Relaxed crystal structures

Li2CeF6 (P-31m), relaxed in r2SCAN:
{"group": "P-31m", "cell": {"a": 5.039, "c": 4.875}, "sites": [["Li", "2c", "1/3", "2/3", 0], ["Ce", "1b", 0, 0, 0.5], ["F", "6k", 0.3462, 0, 0.2326]]}
